Relaxed structures from a DFT study of interstitial O in a stack of orthorhombic Hf0.5Zr0.5O2 between W(001) electrodes

They can include metastable forms and reference structures, such as a clean host or a free molecule. Learned potentials proposed many of the starting structures, and made any amorphous part.

A periodic cell (Hf30O120W78Zr30), relaxed in HSE06:
258
Lattice="11.3919 0 0 0.3881 11.6729 0 0.2704 -0.4301 26.0584" pbc="T T T"
W 10.227 6.883 0.038
W 10.874 2.369 0.086
W 3.93 3.255 0.097
W 8.266 4.164 0.065
W 9.468 11.392 0.065
W 8.687 1.946 1.423
W 10.546 4.651 1.44
W 9.814 9.1 1.443
W 2.808 9.996 1.427
W 7.249 10.896 1.442
W 11.259 0.135 1.457
W 4.229 1.054 1.523
W 1.698 2.836 1.466
W 6.131 3.72 1.463
W 3.585 5.478 1.497
W 7.986 6.439 1.454
W 0.999 7.35 1.46
W 5.442 8.253 1.487
W 2.069 0.586 3.093
W 6.474 1.476 3.055
W 10.894 2.395 3.098
W 3.902 3.284 3.128
W 8.339 4.175 3.107
W 1.337 5.066 3.062
W 5.789 5.976 3.07
W 10.177 6.882 3.101
W 3.21 7.753 3.054
W 7.62 8.657 3.114
W 0.629 9.56 3.107
W 5.025 10.454 3.058
W 9.45 11.34 3.099
W 11.278 0.139 4.598
W 4.284 1.033 4.583
W 8.685 1.919 4.562
W 1.712 2.834 4.588
W 6.113 3.712 4.585
W 10.528 4.658 4.611
W 3.552 5.528 4.612
W 7.966 6.413 4.623
W 0.994 7.32 4.596
W 5.415 8.211 4.605
W 9.825 9.101 4.641
W 2.832 10.017 4.574
W 7.245 10.89 4.558
W 6.491 1.494 6.198
W 10.887 2.41 6.201
W 3.893 3.306 6.239
W 8.302 4.116 6.211
W 1.314 5.038 6.214
W 5.752 5.92 6.187
W 3.192 7.783 6.16
W 0.699 9.575 6.223
W 5.036 10.445 6.173
W 9.442 11.317 6.189
W 2.084 0.585 6.251
W 10.181 6.899 6.287
W 7.609 8.618 6.303
W 7.243 10.87 7.54
W 4.294 1.052 7.595
W 1.689 2.828 7.631
W 6.031 3.74 7.648
W 1.037 7.291 7.648
W 11.139 0.101 7.679
W 8.888 1.946 7.674
W 7.913 6.152 7.719
W 5.283 8.127 7.677
W 2.988 9.997 7.704
W 10.382 4.765 7.765
W 3.495 5.587 7.813
W 10.129 9.337 7.859
O 4.557 6.978 9.22
O 7.268 -0.078 9.337
O 10.004 0.996 9.287
O 1.989 6.286 9.268
O 4.434 0.929 9.596
O 1.056 2.498 9.621
O 6.078 3.416 9.645
O 11.035 4.823 9.746
O 7.285 6.142 9.666
O 3.145 10.302 9.676
Hf 2.401 0.687 9.771
O 9.698 9.647 9.807
Hf 10.443 2.8 10.237
Hf 1.772 4.423 10.216
Hf 5.373 5.269 10.196
Hf 6.316 1.468 10.274
Hf 4.281 8.771 10.349
Hf 7.71 9.772 10.273
Hf 9.14 5.816 10.452
Hf 11.044 11.103 10.533
Hf 0.894 7.513 10.574
O 3.519 4.617 11.322
O 10.418 7.112 11.262
O 5.99 9.191 11.323
O 1.118 -0.097 11.373
O 2.71 1.973 11.524
O 7.833 2.159 11.536
O 0.435 9.273 11.485
O 9.43 4.155 11.56
O 2.688 8.111 11.582
O 7.377 11.321 11.637
O 5.009 6.837 11.653
O 10.427 1.346 11.771
O 0.577 3.499 11.827
O 1.347 5.917 11.887
O 8.275 8.589 11.98
O 5.26 1.378 12.124
O 5.799 4.141 12.139
O 3.916 10.465 12.11
O 7.825 5.974 12.203
O 9.919 10.694 12.239
Zr 1.014 1.649 12.663
Zr 4.138 2.957 12.709
Zr 2.094 9.958 12.747
Zr 8.519 0.674 12.809
Zr 7.664 3.961 12.808
Zr 3.338 6.306 12.768
Zr 6.638 7.57 12.776
Zr 10.132 8.681 12.785
Zr 5.7 11.03 12.828
Zr 11.167 4.87 13.113
O 10.497 6.896 13.926
O 1.095 -0.043 13.965
O 2.543 2.15 14.05
O 3.475 4.636 13.998
O 5.957 9.288 13.999
O 7.098 -0.171 14.132
O 7.949 2.311 14.112
O 9.479 4.407 14.143
O 5.03 6.783 14.126
O 0.551 9.14 14.052
O 2.569 7.346 14.397
O 9.874 0.697 14.521
O 4.629 0.275 14.604
O 5.241 2.929 14.606
O 7.735 7.603 14.584
O 9.518 9.581 14.623
O 3.208 9.9 14.607
O 7.072 4.926 14.665
O 0.908 5.267 14.709
Hf 2.733 0.218 15.347
Hf 8.742 6.027 15.324
Hf 0.692 7.321 15.311
Hf 4.295 8.349 15.35
Hf 7.602 9.626 15.334
Hf 11.205 10.714 15.277
Hf 6.316 1.376 15.37
Hf 9.624 2.598 15.375
Hf 1.965 3.651 15.387
Hf 5.178 4.925 15.357
O 10.325 6.759 16.467
O 0.947 -0.261 16.553
O 2.481 1.912 16.58
O 7.889 2.099 16.622
O 9.38 4.287 16.626
O 3.423 4.422 16.595
O 5.82 9.094 16.569
O 7.31 11.277 16.607
O 4.913 6.61 16.674
O 11.829 8.955 16.656
O 10.342 1.641 17.046
O 0.679 3.65 17.002
O 10.04 10.717 16.977
O 5.189 1.368 17.115
O 5.855 3.997 17.145
O 7.656 6.047 17.141
O 1.364 6.352 17.102
O 3.119 8.357 17.063
O 8.243 8.664 17.08
O 3.758 10.97 17.104
Zr 11.012 5.218 17.77
Zr 10.091 8.725 17.846
Zr 8.641 0.531 17.874
Zr 0.82 1.611 17.885
Zr 7.718 4.008 17.92
Zr 3.211 6.382 17.932
Zr 6.547 7.581 17.9
Zr 2.057 9.893 17.926
Zr 5.634 11.027 17.87
Zr 4.154 2.9 17.954
O 10.431 6.995 18.965
O 7.054 -0.127 19.114
O 1.246 -0.02 19.102
O 2.554 2.288 19.101
O 3.588 4.712 19.124
O 5.973 9.374 19.13
O 8.01 2.338 19.213
O 9.543 4.494 19.155
O 5.096 6.916 19.306
O 0.565 9.189 19.38
O 9.454 9.829 19.433
O 9.825 0.625 19.523
O 0.865 5.274 19.517
O 4.647 0.354 19.607
O 11.512 2.636 19.57
O 7.856 7.691 19.592
O 3.358 9.838 19.622
O 5.286 2.925 19.732
O 7.072 4.993 19.67
O 2.648 7.333 19.677
Hf 0.673 7.222 20.245
Hf 8.844 6.098 20.348
Hf 7.611 9.686 20.273
Hf 1.777 3.675 20.385
Hf 5.162 5.047 20.409
Hf 2.842 0.037 20.491
Hf 6.461 1.347 20.464
Hf 9.673 2.578 20.459
Hf 11.093 10.748 20.618
Hf 4.353 8.392 20.676
O 10.432 6.69 21.442
O 2.524 1.828 21.65
O 7.522 11.208 21.604
O 3.299 4.441 21.66
O 6.202 8.926 21.74
O 1.447 11.245 21.663
O 7.948 2.204 21.811
O 9.452 4.336 21.76
O 10.291 1.038 21.911
O 4.848 6.54 21.923
O 10.365 9.559 21.944
O 0.539 3.416 22.034
O 5.803 3.904 22.046
O 7.66 6.25 22.029
O 1.334 6.377 21.971
O 5.226 1.167 22.111
O 4.1 10.715 22.107
O 3.075 8.264 22.297
Zr 4.167 2.784 22.524
Zr 0.79 1.329 22.773
Zr 7.607 4.31 22.756
Zr 11.192 5.314 22.8
Zr 6.017 10.955 23.002
Zr 3.053 6.304 23.056
Zr 6.419 7.413 23.382
Zr 8.888 1.212 23.552
Zr 2.846 9.823 23.689
O 6.952 0.629 24.032
O 1.54 5.04 23.994
O 8.065 8.41 23.999
Zr 10.188 8.923 23.984
O 0.911 9.198 24.032
O 1.919 0.226 24.09
O 6.603 5.439 24.144
O 10.391 6.622 24.114
O 5.242 9.347 24.118
O 9.769 10.993 24.114
O 10.868 1.873 24.225
O 8.504 3.249 24.226
O 3.811 3.166 24.326
W 6.465 0.725 25.918
W 1.759 5.009 25.901
W 5.177 10.167 25.924
W 2.417 0.031 26.028
W 5.981 5.781 25.973
W 3.632 7.094 25.982
W 0.933 9.166 26.048
W 7.854 8.215 26.054
